Relaxed structures from a DFT study of the reaction O-H* + HfCl4 → O-HfCl3* + HCl (first ligand exchange) on amorphous Al2O3 with 7.2 OH per nm²

They can include metastable forms and reference structures, such as a clean host or a free molecule. Learned potentials proposed many of the starting structures, and made any amorphous part.

A slab (Al36Cl3H13HfO61), relaxed in r2SCAN+rVV10 with the first 52 atoms held:
114
Lattice="10.3634 0 0 -0.0736 10.699 0 0 0 27.5" pbc="T T F"
H 0.559 4.656 6
H 9.607 0.713 6.198
H 5.632 10.403 6.731
O 0.467 5.129 6.828
O 9.748 10.666 6.761
H 9.216 6.821 7.071
O 5.081 10.394 7.52
H 5.85 3.325 7.611
H 1.074 0.032 7.696
O 8.667 6.339 7.703
O 9.895 2.857 7.856
O 7.309 9.059 7.923
O 7.394 1.112 8.008
O 5.21 2.731 8.013
O 2.407 3.369 8.13
Al 9.449 4.684 8.081
Al 1.776 5.05 8.104
O 2.843 6.349 8.106
Al 8.641 10.293 8.097
O 1.708 0.529 8.281
Al 1.059 2.227 8.485
Al 5.694 1.061 8.626
O 7.882 4.029 8.639
O 9.609 8.793 8.656
Al 8.473 2.212 8.85
Al 5.698 9.097 8.78
Al 8.071 7.672 8.858
O 3.776 9.044 9.201
Al 3.864 3.176 9.336
O 0.419 4.942 9.326
O 9.387 0.712 9.424
Al 3.141 7.388 9.432
O 4.031 1.361 9.509
O 6.329 7.542 9.528
Al 2.936 10.63 9.5
O 5.972 10.427 9.972
Al 6.879 4.149 10.114
O 0.801 2.328 10.245
O 5.134 4.168 10.174
Al 10.305 8.272 10.16
O 1.593 7.613 10.329
O 9.011 7.104 10.36
O 7.605 2.534 10.503
O 2.728 4.054 10.619
Al 0.226 0.58 10.739
O 4.096 6.629 10.674
Al 0.954 4.024 10.782
O 1.936 10.629 10.955
O 7.274 5.504 11.122
Al 5.875 6.843 11.183
O 9.971 9.604 11.252
Al 4.009 4.947 11.604
Al 8.885 5.929 11.698
Al 5.93 10.134 11.675
O 10.062 4.557 11.956
Al 8.071 1.795 12.063
Al 1.976 7.271 12.086
O 9.811 1.356 12.207
O 6.349 8.416 12.184
O 7.144 0.408 12.477
O 2.46 5.649 12.553
O 5.228 5.956 12.611
O 4.418 10.487 12.621
O 0.267 7.452 12.691
Al 2.535 10.387 12.68
O 4.515 3.558 12.763
Al 10.052 9.146 12.899
O 2.742 8.529 13.09
O 7.633 3.079 13.168
O 2.332 1.39 13.358
O 8.62 5.936 13.509
O 0.869 10.214 13.54
Al 0.405 1.207 13.727
Al 3.502 2.581 13.825
Al 6.021 3.283 13.767
Al 9.691 4.366 13.815
Al 7.031 8.501 13.853
O 8.785 8.645 13.985
Al 5.118 0.119 14.271
O 0.324 2.923 14.319
Al 2.264 5.324 14.287
Al 5.131 6.1 14.311
O 5.062 1.86 14.452
O 0.559 5.535 14.546
Al 9.951 7.052 14.474
H 1.251 3.24 14.668
O 2.643 3.73 14.795
O 3.483 6.538 14.846
O 6.471 7.129 14.794
O 6.525 9.967 14.785
O 9.397 0.926 14.921
O 6.052 4.682 14.896
Al 2.821 8.271 14.921
Al 7.637 5.618 15.083
O 0.977 8.078 15.24
O 3.747 9.943 15.241
O 8.654 4.133 15.322
Al 8.012 10.643 15.592
Al 9.1 2.499 15.875
O 8.84 6.738 15.936
H 0.678 8.612 15.99
O 7.555 1.531 16.306
H 8.552 7.584 16.342
O 8.496 9.395 16.707
O 3.108 8.207 16.768
H 6.796 1.738 16.864
O 10.059 2.497 17.288
H 2.936 7.427 17.298
Hf 3.6 10.139 17.302
Cl 4.535 1.661 17.434
H 0.149 3.279 17.597
H 8.716 9.642 17.608
Cl 1.405 10.559 17.949
Cl 5.039 9.258 18.929

A slab (Al36Cl3H13HfO61), relaxed in r2SCAN+rVV10 with the first 52 atoms held:
114
Lattice="10.3634 0 0 -0.0736 10.699 0 0 0 27.5" pbc="T T F"
H 0.559 4.656 6
H 9.607 0.713 6.198
H 5.632 10.403 6.731
O 0.467 5.129 6.828
O 9.748 10.666 6.761
H 9.216 6.821 7.071
O 5.081 10.394 7.52
H 5.85 3.325 7.611
H 1.074 0.032 7.696
O 8.667 6.339 7.703
O 9.895 2.857 7.856
O 7.309 9.059 7.923
O 7.394 1.112 8.008
O 5.21 2.731 8.013
O 2.407 3.369 8.13
Al 9.449 4.684 8.081
Al 1.776 5.05 8.104
O 2.843 6.349 8.106
Al 8.641 10.293 8.097
O 1.708 0.529 8.281
Al 1.059 2.227 8.485
Al 5.694 1.061 8.626
O 7.882 4.029 8.639
O 9.609 8.793 8.656
Al 8.473 2.212 8.85
Al 5.698 9.097 8.78
Al 8.071 7.672 8.858
O 3.776 9.044 9.201
Al 3.864 3.176 9.336
O 0.419 4.942 9.326
O 9.387 0.712 9.424
Al 3.141 7.388 9.432
O 4.031 1.361 9.509
O 6.329 7.542 9.528
Al 2.936 10.63 9.5
O 5.972 10.427 9.972
Al 6.879 4.149 10.114
O 0.801 2.328 10.245
O 5.134 4.168 10.174
Al 10.305 8.272 10.16
O 1.593 7.613 10.329
O 9.011 7.104 10.36
O 7.605 2.534 10.503
O 2.728 4.054 10.619
Al 0.226 0.58 10.739
O 4.096 6.629 10.674
Al 0.954 4.024 10.782
O 1.936 10.629 10.955
O 7.274 5.504 11.122
Al 5.875 6.843 11.183
O 9.971 9.604 11.252
Al 4.009 4.947 11.604
Al 5.893 10.127 11.644
Al 8.889 5.955 11.722
O 10.028 4.535 11.924
Al 8.039 1.812 12.083
Al 1.99 7.243 12.075
O 9.742 1.297 12.209
O 6.381 8.456 12.204
O 4.392 10.548 12.497
O 6.876 0.588 12.57
O 2.476 5.629 12.601
O 5.231 5.977 12.607
O 0.253 7.379 12.627
Al 2.558 10.375 12.676
O 4.54 3.559 12.75
Al 10.112 9.095 12.9
O 2.742 8.519 13.036
O 2.303 1.424 13.314
O 7.738 3.099 13.263
O 8.576 5.896 13.536
O 0.9 10.208 13.511
Al 0.396 1.185 13.714
Al 3.541 2.53 13.754
Al 6.053 3.327 13.765
Al 9.596 4.3 13.75
Al 7.084 8.493 13.886
Al 5.371 0.217 14.048
O 8.834 8.566 13.965
O 0.127 2.845 14.346
Al 5.15 6.15 14.307
Al 2.239 5.405 14.367
Al 9.923 6.988 14.433
O 5.095 1.908 14.475
O 0.507 5.428 14.495
H 1.673 3.32 14.83
O 2.603 3.69 14.754
O 6.04 4.704 14.843
O 6.494 7.158 14.843
O 6.654 9.989 14.776
O 3.518 6.571 14.852
Al 2.85 8.333 14.914
O 3.917 9.981 14.887
O 9.486 0.754 15.006
O 0.994 7.986 15.097
Al 7.552 5.677 15.309
O 8.696 4.175 15.459
Al 9.19 2.426 15.657
Al 8.055 10.584 15.745
H 3.904 10.015 15.865
O 9.043 6.633 15.998
H 0.828 8.29 16.001
O 7.652 1.588 16.276
O 2.982 8.668 16.647
H 7.021 1.923 16.916
H 8.347 8.605 17.022
O 8.48 9.554 17.017
O 10.006 3.011 17.172
Hf 9.686 5.124 17.196
Cl 1.696 5.597 17.261
H 2.881 7.973 17.298
Cl 7.093 5.29 17.59
H 0.034 2.528 17.904
Cl 9.68 5.284 19.549
